Relaxed crystal structures

AuGeSiP3 (Cm), relaxed in HSE06:
{"group": "Cm", "cell": {"a": 12.634, "b": 3.78, "c": 5.521, "beta": 115.71}, "sites": [["Au", "2a", 0, 0, 0], ["Ge", "2a", 0.3342, 0, 0.3372], ["Si", "2a", 0.6634, 0, 0.6646], ["P", "2a", 0.1709, 0, 0.9135], ["P", "2a", 0.5034, 0, 0.2831], ["P", "2a", 0.8247, 0, 0.5851]]}

CuGeSiAs3 (Cm), relaxed in HSE06:
{"group": "Cm", "cell": {"a": 12.979, "b": 3.909, "c": 5.598, "beta": 115.49}, "sites": [["Cu", "2a", 0, 0, 0], ["Ge", "2a", 0.3347, 0, 0.3173], ["Si", "2a", 0.6625, 0, 0.6433], ["As", "2a", 0.1611, 0, 0.8978], ["As", "2a", 0.5028, 0, 0.2378], ["As", "2a", 0.8335, 0, 0.587]]}

AgGeSiAs3 (Cm), relaxed in HSE06:
{"group": "Cm", "cell": {"a": 13.342, "b": 3.933, "c": 5.875, "beta": 116.01}, "sites": [["Ag", "2a", 0, 0, 0], ["Ge", "2a", 0.3325, 0, 0.3279], ["Si", "2a", 0.6644, 0, 0.6579], ["As", "2a", 0.1713, 0, 0.9066], ["As", "2a", 0.5028, 0, 0.2838], ["As", "2a", 0.8235, 0, 0.5752]]}
